Relaxed surfaces of CsSr5N10 (Cmmm)

Miller indices refer to the conventional cell with roughly a = 5.4 Å, b = 6.3 Å, c = 17.1 Å. A slab's termination, or an adsorbate's site, needn't be the most stable one. Unless it was free, the lattice is the bulk crystal's, which may come from another functional.

A (111) slab (6 Cs, 60 N and 30 Sr atoms), relaxed in r2SCAN+rVV10 with the first 36 atoms held:
96
Lattice="8.2688 0 0 3.491 17.6145 0 0 0 29.1863" pbc="T T F"
N 3.659 13.688 12.259
N 7.793 13.688 12.259
N 1.909 5.338 12.365
N 6.043 5.338 12.365
N 4.61 13.5 13.051
N 8.745 13.5 13.051
N 2.869 5.148 13.163
N 7.003 5.148 13.163
Sr 2.389 7.86 13.388
Sr 6.523 7.86 13.388
Cs 4.134 16.668 13.388
Cs 8.269 16.668 13.388
N 6.043 10.573 13.612
N 10.178 10.573 13.612
N 4.302 2.221 13.725
N 8.436 2.221 13.725
N 2.869 10.383 14.411
N 7.003 10.383 14.411
N 1.119 2.032 14.516
N 5.254 2.032 14.516
Sr 6.523 13 14.613
Sr 10.658 13 14.613
Sr 4.778 4.778 14.752
Sr 8.912 4.778 14.752
N 4.3 7.482 14.977
N 8.434 7.482 14.977
N 5.256 7.292 15.772
N 9.39 7.292 15.772
Sr 4.778 9.995 15.996
Sr 8.912 9.995 15.996
Sr 3.032 1.774 16.135
Sr 7.167 1.774 16.135
N 4.302 12.742 16.232
N 8.436 12.742 16.232
N 2.552 4.391 16.337
N 6.687 4.391 16.337
Sr 1.781 3.925 8.31
Sr 5.915 3.925 8.31
N 5.379 6.495 8.532
N 9.513 6.495 8.532
Cs 0.185 0.335 8.679
Cs 4.32 0.335 8.68
N 2.183 6.254 9.303
N 6.317 6.254 9.303
Sr 1.817 8.857 9.564
Sr 5.951 8.857 9.564
N 3.675 3.332 9.696
N 7.81 3.332 9.696
N 5.381 11.48 9.74
N 9.515 11.48 9.74
N 4.639 3.031 10.463
N 8.774 3.031 10.463
N 6.326 11.304 10.514
N 10.46 11.304 10.514
Sr 4.101 5.78 10.841
Sr 8.236 5.78 10.841
Sr 5.893 13.861 10.766
Sr 10.027 13.861 10.766
N 3.69 8.49 10.981
N 7.825 8.49 10.981
N 4.641 8.275 11.79
N 8.775 8.275 11.79
Sr 2.408 2.729 12.104
Sr 6.542 2.729 12.104
Sr 4.1 10.94 12.087
Sr 8.235 10.94 12.087
N 5.261 12.573 17.02
N 9.395 12.574 17.02
N 3.5 4.194 17.168
N 7.635 4.194 17.168
Sr 3.075 6.909 17.313
Sr 7.209 6.909 17.313
N 2.495 9.615 17.62
N 6.629 9.615 17.62
N 0.816 1.385 17.711
N 4.95 1.386 17.712
Cs 4.679 15.822 17.954
Cs 8.813 15.823 17.955
N 3.449 9.369 18.441
N 7.583 9.369 18.441
N 1.742 1.269 18.485
N 5.876 1.269 18.485
Sr 3.075 11.985 18.475
Sr 7.209 11.985 18.475
Sr 1.231 3.893 18.586
Sr 5.365 3.893 18.586
N 5.009 6.476 18.878
N 9.143 6.475 18.878
N 1.807 6.285 19.664
N 5.942 6.285 19.665
Sr 5.312 8.896 19.791
Sr 9.446 8.895 19.791
N 5.022 11.587 20.084
N 9.157 11.586 20.084
N 5.917 11.278 20.787
N 10.052 11.277 20.787

A (111) slab (10 Cs, 100 N and 50 Sr atoms), relaxed in r2SCAN+rVV10 with the first 36 atoms held:
160
Lattice="8.2688 0 0 3.491 17.6145 0 0 0 37.1318" pbc="T T F"
N 4.302 12.742 16.232
N 8.436 12.742 16.232
N 2.552 4.391 16.337
N 6.687 4.391 16.337
N 5.254 12.553 17.024
N 9.388 12.553 17.024
N 3.512 4.201 17.136
N 7.647 4.201 17.136
Sr 3.032 6.913 17.36
Sr 7.167 6.913 17.36
Cs 4.778 15.721 17.36
Cs 8.912 15.721 17.36
N 2.552 9.626 17.585
N 6.687 9.626 17.585
N 0.811 1.274 17.697
N 4.945 1.274 17.697
N 3.512 9.436 18.383
N 7.647 9.436 18.383
N 1.763 1.085 18.489
N 5.897 1.085 18.489
Sr 3.032 12.053 18.585
Sr 7.167 12.053 18.585
Sr 1.287 3.832 18.725
Sr 5.421 3.832 18.725
N 4.943 6.535 18.949
N 9.077 6.535 18.949
N 1.765 6.345 19.744
N 5.899 6.345 19.744
Sr 5.421 9.048 19.969
Sr 9.556 9.048 19.969
Sr 3.676 0.827 20.108
Sr 7.81 0.827 20.108
N 4.945 11.795 20.205
N 9.08 11.795 20.205
N 3.196 3.444 20.31
N 7.33 3.444 20.31
Sr 1.774 3.952 8.277
Sr 5.908 3.952 8.277
N 5.372 6.499 8.547
N 9.506 6.499 8.547
Cs 0.167 0.351 8.617
Cs 4.302 0.351 8.618
N 2.172 6.253 9.325
N 6.307 6.253 9.325
Sr 1.829 8.848 9.576
Sr 5.963 8.848 9.577
N 3.666 3.354 9.664
N 7.8 3.354 9.664
N 5.379 11.438 9.754
N 9.514 11.437 9.754
N 4.632 3.058 10.429
N 8.766 3.058 10.429
N 6.317 11.275 10.543
N 10.451 11.275 10.543
Sr 5.901 13.824 10.714
Sr 10.036 13.824 10.714
Sr 4.093 5.788 10.859
Sr 8.228 5.788 10.859
N 3.7 8.489 11.002
N 7.835 8.489 11.002
N 4.652 8.281 11.811
N 8.786 8.281 11.811
Sr 2.405 2.759 12.061
Sr 6.54 2.759 12.061
Sr 4.094 10.937 12.117
Sr 8.229 10.937 12.117
N 3.665 13.646 12.21
N 7.8 13.646 12.21
N 1.892 5.354 12.405
N 6.026 5.354 12.405
N 4.62 13.517 13.027
N 8.754 13.517 13.027
Cs 4.128 16.719 13.117
Cs 8.262 16.719 13.117
N 2.866 5.155 13.188
N 7 5.155 13.188
Sr 2.405 7.878 13.407
Sr 6.539 7.878 13.407
N 4.311 2.234 13.66
N 8.445 2.234 13.66
N 6.026 10.586 13.674
N 10.161 10.586 13.674
N 1.117 2.034 14.46
N 5.252 2.034 14.46
N 2.866 10.39 14.457
N 7 10.39 14.457
Sr 6.528 13.038 14.607
Sr 10.662 13.038 14.607
Sr 4.781 4.774 14.749
Sr 8.916 4.774 14.749
N 4.306 7.485 14.985
N 8.441 7.485 14.985
N 5.262 7.292 15.776
N 9.397 7.292 15.776
Sr 4.78 10.001 16.011
Sr 8.915 10.001 16.011
Sr 3.031 1.764 16.106
Sr 7.166 1.764 16.106
N 5.89 11.602 21.003
N 10.025 11.602 21.003
N 4.155 3.25 21.105
N 8.289 3.25 21.105
Sr 3.675 5.971 21.33
Sr 7.809 5.971 21.33
Cs 5.45 14.729 21.457
Cs 9.585 14.729 21.457
N 1.459 0.319 21.645
N 5.593 0.319 21.645
N 3.183 8.695 21.575
N 7.317 8.695 21.575
N 2.422 0.117 22.421
N 6.557 0.117 22.421
N 4.135 8.503 22.378
N 8.269 8.503 22.378
Sr 3.67 11.138 22.605
Sr 7.804 11.138 22.605
Sr 1.917 2.855 22.703
Sr 6.052 2.855 22.703
N 1.46 5.583 22.896
N 5.595 5.583 22.896
N 2.429 5.376 23.674
N 6.563 5.376 23.674
Sr 1.899 8.067 23.979
Sr 6.034 8.067 23.979
Sr 3.714 17.454 23.996
Sr 7.848 17.454 23.996
N 5.603 10.869 24.225
N 9.737 10.869 24.225
N 3.811 2.434 24.278
N 7.945 2.434 24.278
N 2.427 10.663 25.004
N 6.561 10.663 25.004
N 0.637 2.242 25.095
N 4.771 2.242 25.095
Sr 4.365 4.968 25.229
Sr 8.5 4.968 25.229
N 3.761 7.679 25.582
N 7.895 7.679 25.582
N 5.625 17.049 25.586
N 9.759 17.05 25.586
Cs 5.974 13.884 25.949
Cs 10.109 13.885 25.95
N 4.717 7.42 26.399
N 8.851 7.42 26.399
Sr 4.372 10.042 26.45
Sr 8.507 10.042 26.45
N 6.543 16.937 26.366
N 10.677 16.938 26.367
Sr 2.506 1.935 26.507
Sr 6.64 1.935 26.508
N 2.168 4.522 26.784
N 6.302 4.522 26.784
N 3.097 4.325 27.574
N 7.231 4.326 27.574
Sr 2.45 6.926 27.738
Sr 6.585 6.927 27.738
N 2.193 9.616 28.053
N 6.327 9.616 28.053
N 3.085 9.293 28.751
N 7.219 9.295 28.752

A (111) slab (6 Cs, 60 N and 30 Sr atoms), relaxed in r2SCAN+rVV10 with the first 42 atoms held:
96
Lattice="8.2688 0 0 3.491 17.6145 0 0 0 28.1585" pbc="T T F"
N 4.613 8.239 11.799
N 8.747 8.239 11.799
Sr 4.134 10.942 12.023
Sr 8.269 10.942 12.023
Sr 2.389 2.721 12.163
Sr 6.523 2.721 12.163
N 3.659 13.688 12.259
N 7.793 13.688 12.259
N 1.909 5.338 12.365
N 6.043 5.338 12.365
N 4.61 13.5 13.051
N 8.745 13.5 13.051
N 2.869 5.148 13.163
N 7.003 5.148 13.163
Sr 2.389 7.86 13.388
Sr 6.523 7.86 13.388
Cs 4.134 16.668 13.388
Cs 8.269 16.668 13.388
N 6.043 10.573 13.612
N 10.178 10.573 13.612
N 4.302 2.221 13.725
N 8.436 2.221 13.725
N 2.869 10.383 14.411
N 7.003 10.383 14.411
N 1.119 2.032 14.516
N 5.254 2.032 14.516
Sr 6.523 13 14.613
Sr 10.658 13 14.613
Sr 4.778 4.778 14.752
Sr 8.912 4.778 14.752
N 4.3 7.482 14.977
N 8.434 7.482 14.977
N 5.256 7.292 15.772
N 9.39 7.292 15.772
Sr 4.778 9.995 15.996
Sr 8.912 9.995 15.996
Sr 3.032 1.774 16.135
Sr 7.167 1.774 16.135
N 4.302 12.742 16.232
N 8.436 12.742 16.232
N 2.552 4.391 16.337
N 6.687 4.391 16.337
Sr 1.772 3.869 8.326
Sr 5.907 3.869 8.326
N 5.379 6.437 8.525
N 9.513 6.437 8.525
N 3.075 14.928 8.505
N 7.209 14.929 8.506
Cs 0.377 0.274 8.777
Cs 4.51 0.275 8.778
N 3.963 14.59 9.158
N 8.097 14.59 9.158
N 2.185 6.208 9.296
N 6.319 6.208 9.296
Sr 1.806 8.805 9.55
Sr 5.941 8.805 9.55
N 3.665 3.3 9.723
N 7.8 3.3 9.723
N 5.396 11.409 9.682
N 9.531 11.409 9.682
N 4.629 3.028 10.494
N 8.763 3.028 10.494
N 6.339 11.279 10.454
N 10.474 11.279 10.454
Sr 5.904 13.865 10.674
Sr 10.038 13.865 10.674
Sr 4.098 5.757 10.844
Sr 8.232 5.757 10.844
N 3.674 8.464 10.977
N 7.809 8.464 10.977
N 5.262 12.539 17.015
N 9.397 12.539 17.015
N 3.498 4.204 17.168
N 7.632 4.204 17.168
Sr 3.087 6.951 17.314
Sr 7.221 6.95 17.314
N 2.532 9.62 17.604
N 6.666 9.62 17.604
N 0.815 1.41 17.72
N 4.949 1.41 17.72
Cs 4.652 15.842 18.014
Cs 8.786 15.842 18.014
N 3.508 9.394 18.439
N 7.642 9.394 18.439
Sr 3.039 11.995 18.42
Sr 7.173 11.995 18.42
N 1.74 1.306 18.492
N 5.875 1.306 18.492
Sr 1.226 3.916 18.593
Sr 5.361 3.916 18.593
N 5.024 6.506 18.88
N 9.159 6.507 18.88
N 1.824 6.287 19.658
N 5.959 6.287 19.658
Sr 5.407 8.898 19.761
Sr 9.541 8.899 19.761

A (121) slab (8 Cs, 80 N and 40 Sr atoms), relaxed in r2SCAN+rVV10 with the first 54 atoms held:
128
Lattice="12.4488 0 0 4.6376 17.3479 0 0 0 27.8133" pbc="T T F"
N 5.174 10.569 11.78
N 2.857 2.357 11.857
Sr 5.492 7.826 11.897
N 8.127 13.294 11.937
Cs 7.811 16.5 11.897
N 5.811 5.083 12.015
N 11.401 13.251 12.209
N 9.079 5.041 12.278
Sr 11.717 10.474 12.316
Sr 9.398 2.395 12.411
N 12.034 7.741 12.433
N 2.856 7.698 12.701
Sr 5.492 13.044 12.723
Sr 3.174 4.965 12.817
N 3.49 2.188 12.925
N 5.811 10.398 12.856
N 9.079 10.356 13.119
N 6.763 2.145 13.197
Sr 9.398 7.613 13.237
Cs 11.717 16.287 13.237
N 12.033 13.082 13.276
N 9.717 4.871 13.354
N 15.306 13.039 13.549
N 12.985 4.829 13.617
Sr 3.174 10.262 13.656
Sr 0.855 2.183 13.75
N 3.491 7.529 13.773
N 6.762 7.486 14.04
Sr 9.398 12.832 14.063
Sr 7.079 4.753 14.157
N 9.717 10.186 14.196
N 7.395 1.976 14.265
N 10.669 1.933 14.537
N 12.985 10.144 14.459
Sr 13.303 7.401 14.576
N 3.49 12.87 14.616
Cs 15.622 16.075 14.576
N 13.622 4.658 14.694
N 6.763 12.827 14.888
N 4.441 4.617 14.957
Sr 7.079 10.05 14.996
Sr 4.76 1.971 15.09
N 7.397 7.316 15.113
N 10.667 7.274 15.38
Sr 13.303 12.62 15.403
Sr 10.985 4.541 15.497
N 13.622 9.974 15.536
N 11.301 1.764 15.604
N 4.441 9.932 15.799
N 2.125 1.721 15.876
Sr 4.76 7.189 15.916
Cs 7.079 15.863 15.916
N 5.079 4.446 16.034
N 7.395 12.658 15.956
Cs 6.391 0.526 7.737
N 9.647 5.833 8.413
Sr 10.054 3.236 8.55
N 3.411 8.375 8.802
Sr 3.874 5.792 8.979
N 7.518 2.981 9.205
N 9.717 11.018 9.214
N 10.37 5.646 9.408
Sr 10.085 8.303 9.361
N 11.835 15.622 9.548
Cs 15.64 16.41 9.55
N 13.798 5.465 9.557
N 15.93 13.399 9.611
N 4.133 8.194 9.806
Sr 3.855 10.819 9.78
Sr 1.521 2.795 9.879
N 7.547 8.206 10.022
N 10.394 10.821 10.233
Sr 10.212 13.475 10.165
N 12.606 14.943 10.162
N 8.121 2.696 10.27
Sr 7.789 5.452 10.298
N 13.747 10.743 10.444
N 11.373 2.685 10.499
N 4.148 13.382 10.629
N 1.907 5.282 10.684
Sr 14.037 8.031 10.688
N 7.59 13.41 10.817
N 5.168 5.297 10.909
N 8.132 7.995 11.125
Sr 7.836 10.695 11.101
Sr 5.551 2.652 11.164
N 11.412 7.937 11.343
Sr 11.709 5.218 11.472
Sr 14.004 13.25 11.473
N 12.006 2.435 11.562
N 14.343 10.578 11.551
Sr 8.697 1.765 16.341
N 8.358 4.437 16.262
Sr 10.992 9.797 16.341
N 10.695 12.58 16.251
N 11.289 7.078 16.47
Sr 4.701 12.363 16.649
Sr 2.417 4.32 16.712
N 2.12 7.02 16.688
N 5.084 9.718 16.905
N 2.663 1.605 16.996
Sr 8.665 6.984 17.125
N 8.345 9.732 17.13
N 6.104 1.633 17.185
N 11.328 12.33 17.314
N 8.955 4.272 17.369
Sr 14.913 9.562 17.516
N 14.58 12.318 17.543
Sr 12.489 1.54 17.648
N 12.307 4.194 17.581
N 10.096 0.071 17.653
N 2.705 6.809 17.792
Sr 8.731 12.22 17.934
Sr 6.398 4.196 18.034
N 6.119 6.821 18.007
N 6.772 1.616 18.202
N 8.904 9.549 18.257
Cs 11.696 15.954 18.263
N 15.505 16.742 18.268
N 12.331 9.369 18.405
Sr 12.617 6.711 18.453
N 12.985 3.997 18.599
N 15.183 12.033 18.609
Sr 6.379 9.223 18.834
N 6.841 6.64 19.012
Sr 12.647 11.779 19.263
N 13.054 9.182 19.4
Cs 16.31 14.488 20.078

A (210) slab (10 Cs, 100 N and 50 Sr atoms), relaxed in r2SCAN+rVV10:
160
Lattice="13.6709 0 0 0 17.1345 0 0 0 27.9923" pbc="T T F"
Cs 7.389 0 7.611
N 8.344 3.323 8.219
N 8.424 8.567 8.239
N 8.344 13.812 8.219
N 1.573 5.952 8.263
N 1.573 11.182 8.263
Sr 7.751 5.941 8.545
Sr 7.751 11.194 8.545
Sr 0.984 3.426 8.568
Sr 0.929 8.567 8.569
Sr 0.984 13.708 8.568
N 7.224 3.271 8.698
N 0.4 5.946 8.701
N 7.263 8.567 8.691
N 0.4 11.188 8.701
N 7.224 13.863 8.698
Cs 11.567 0 8.879
N 12.435 3.224 9.467
N 5.582 5.924 9.491
N 12.408 8.567 9.502
N 5.582 11.21 9.491
N 12.435 13.911 9.467
Sr 11.842 5.894 9.749
Sr 11.842 11.241 9.749
Sr 5.016 3.372 9.803
Sr 5.021 8.567 9.762
Sr 5.016 13.763 9.803
N 11.306 3.174 9.946
N 11.306 13.96 9.946
N 4.45 5.91 10.008
N 11.279 8.567 10.006
N 4.45 11.224 10.008
Cs 2.083 0 10.601
N 2.66 3.206 10.588
N 9.493 5.867 10.565
N 2.659 8.567 10.591
N 9.493 11.267 10.565
N 2.66 13.929 10.588
Sr 8.947 3.241 10.886
Sr 2.115 5.909 10.937
Sr 8.944 8.567 10.923
Sr 2.115 11.226 10.937
Sr 8.947 13.893 10.886
N 1.515 3.169 11.124
N 8.35 5.868 11.127
N 1.513 8.567 11.144
N 8.35 11.267 11.127
N 1.515 13.965 11.124
N 6.652 3.158 11.911
N 13.472 5.867 11.914
N 6.64 8.567 11.916
N 13.472 11.268 11.914
N 6.652 13.977 11.911
Cs 6.064 0 11.994
Sr 12.908 3.231 12.162
Sr 6.083 5.889 12.194
Sr 12.91 8.567 12.195
Sr 6.083 11.246 12.194
Sr 12.908 13.903 12.162
N 5.489 3.165 12.39
N 12.301 5.858 12.389
N 5.474 8.567 12.399
N 12.301 11.277 12.389
N 5.489 13.969 12.39
N 10.58 3.16 13.123
N 3.752 5.871 13.131
N 10.582 8.567 13.129
N 3.752 11.264 13.131
N 10.58 13.974 13.123
Cs 10.017 0 13.305
Sr 3.162 3.255 13.366
Sr 9.993 5.87 13.361
Sr 3.162 8.567 13.369
Sr 9.993 11.264 13.361
Sr 3.162 13.88 13.366
N 9.43 3.163 13.621
N 2.588 5.865 13.628
N 9.423 8.567 13.624
N 2.588 11.269 13.628
N 9.43 13.972 13.621
N 0.853 3.163 14.388
N 7.695 5.865 14.38
N 0.861 8.567 14.386
N 7.695 11.269 14.38
N 0.853 13.972 14.388
Sr 7.121 3.255 14.643
Sr 0.29 5.87 14.648
Sr 7.122 8.567 14.64
Sr 0.29 11.264 14.648
Sr 7.121 13.88 14.643
Cs 0.267 0 14.702
N 13.374 3.16 14.885
N 6.532 5.871 14.878
N 13.372 8.567 14.88
N 6.532 11.264 14.878
N 13.374 13.974 14.885
N 4.794 3.165 15.618
N 11.653 5.858 15.619
N 4.809 8.567 15.61
N 11.653 11.277 15.619
N 4.794 13.97 15.618
Sr 11.046 3.231 15.847
Sr 4.2 5.889 15.814
Sr 11.044 8.567 15.814
Sr 4.2 11.246 15.814
Sr 11.046 13.903 15.847
Cs 4.217 0 16.017
N 3.631 3.158 16.097
N 10.482 5.867 16.095
N 3.643 8.567 16.093
N 10.482 11.268 16.095
N 3.631 13.977 16.097
N 8.768 3.17 16.884
N 1.933 5.868 16.882
N 8.77 8.567 16.865
N 1.933 11.267 16.882
N 8.768 13.965 16.884
Sr 1.336 3.242 17.122
Sr 8.169 5.909 17.071
Sr 1.339 8.567 17.086
Sr 8.169 11.226 17.071
Sr 1.336 13.893 17.122
Cs 8.201 0 17.407
N 7.623 3.206 17.421
N 0.79 5.867 17.443
N 7.625 8.567 17.418
N 0.79 11.267 17.443
N 7.623 13.929 17.421
N 5.833 5.911 18
N 12.675 8.567 18.003
N 5.833 11.224 18
N 12.648 3.174 18.063
N 12.648 13.96 18.063
Sr 5.267 3.372 18.206
Sr 5.263 8.567 18.246
Sr 5.267 13.762 18.206
Sr 12.112 5.894 18.26
Sr 12.112 11.241 18.26
N 11.519 3.224 18.542
N 4.702 5.924 18.517
N 11.547 8.567 18.507
N 4.702 11.21 18.517
N 11.519 13.91 18.542
Cs 12.387 0 19.13
N 3.059 3.271 19.31
N 9.883 5.947 19.307
N 3.021 8.567 19.318
N 9.883 11.188 19.307
N 3.059 13.863 19.31
Sr 9.299 3.427 19.44
Sr 9.354 8.567 19.44
Sr 9.299 13.708 19.44
Sr 2.532 5.941 19.464
Sr 2.532 11.194 19.464
N 8.71 5.952 19.745
N 8.71 11.182 19.745
N 1.939 3.323 19.79
N 1.86 8.567 19.77
N 1.939 13.812 19.79
Cs 2.894 0 20.398

A (110) slab (6 Cs, 60 N and 30 Sr atoms), relaxed in r2SCAN+rVV10 with the first 32 atoms held:
96
Lattice="8.2688 0 0 0 17.1345 0 0 0 27.4091" pbc="T T F"
N 0.811 3.16 12.276
N 4.945 3.16 12.276
N 0.809 8.567 12.274
N 4.943 8.567 12.274
N 0.811 13.975 12.276
N 4.945 13.975 12.276
Cs 1.287 0 12.683
Cs 5.421 0 12.683
Sr 1.287 5.886 12.683
Sr 5.421 5.886 12.683
Sr 1.287 11.249 12.683
Sr 5.421 11.249 12.683
N 1.763 3.16 13.089
N 5.897 3.16 13.089
N 1.765 8.567 13.091
N 5.899 8.567 13.091
N 1.763 13.975 13.089
N 5.897 13.975 13.089
N 3.196 5.876 14.314
N 7.33 5.876 14.314
N 3.196 11.258 14.314
N 7.33 11.258 14.314
Sr 3.676 3.284 14.725
Sr 7.81 3.284 14.725
Sr 3.676 8.567 14.725
Sr 7.81 8.567 14.725
Sr 3.676 13.851 14.725
Sr 7.81 13.851 14.725
N 0.021 5.876 15.135
N 4.156 5.876 15.135
N 0.021 11.258 15.135
N 4.156 11.258 15.135
Cs 0.811 0 8.019
Cs 4.946 0 8.019
N 0.187 3.327 8.244
N 4.321 3.327 8.244
N 0.131 8.567 8.248
N 4.265 8.567 8.248
N 0.187 13.808 8.244
N 4.321 13.807 8.244
Sr 0.706 5.941 8.757
Sr 4.84 5.941 8.757
Sr 0.706 11.194 8.757
Sr 4.84 11.193 8.757
N 1.098 3.256 9.024
N 5.233 3.256 9.024
N 1.098 13.878 9.024
N 5.233 13.878 9.024
N 1.063 8.567 9.052
N 5.198 8.567 9.052
N 2.578 5.878 10.186
N 6.712 5.878 10.186
N 2.578 11.256 10.186
N 6.712 11.256 10.186
Sr 3.005 3.269 10.691
Sr 7.14 3.27 10.691
Sr 2.99 8.567 10.682
Sr 7.124 8.567 10.682
Sr 3.005 13.865 10.691
Sr 7.14 13.865 10.691
N 3.537 5.861 11.031
N 7.671 5.861 11.031
N 3.537 11.274 11.031
N 7.671 11.274 11.031
N 1.438 3.187 16.398
N 5.572 3.187 16.398
N 1.426 8.567 16.376
N 5.56 8.567 16.376
N 1.438 13.948 16.398
N 5.572 13.948 16.398
Sr 1.968 5.909 16.714
Sr 6.103 5.909 16.713
Sr 1.968 11.225 16.714
Sr 6.103 11.225 16.713
Cs 1.857 0 17.117
Cs 5.991 0 17.118
N 2.394 3.251 17.227
N 6.529 3.251 17.227
N 2.377 8.567 17.214
N 6.512 8.567 17.214
N 2.394 13.884 17.227
N 6.529 13.884 17.227
N 3.88 5.962 18.332
N 8.014 5.962 18.332
N 3.88 11.172 18.332
N 8.014 11.172 18.332
Sr 0.165 3.437 18.676
Sr 4.299 3.437 18.676
Sr 0.121 8.567 18.674
Sr 4.255 8.567 18.674
Sr 0.165 13.698 18.676
Sr 4.299 13.698 18.676
N 0.687 5.982 19.134
N 4.821 5.982 19.134
N 0.687 11.153 19.134
N 4.821 11.153 19.134
